Relaxed crystal structures

Sc4SnS2 (R-3m), relaxed in r2SCAN:
{"group": "R-3m", "cell": {"a": 3.564, "c": 39.439}, "sites": [["Sn", "3a", 0, 0, 0], ["Sc", "6c", 0, 0, 0.1337], ["Sc", "6c", 0, 0, 0.3907], ["S", "6c", 0, 0, 0.2389]]}
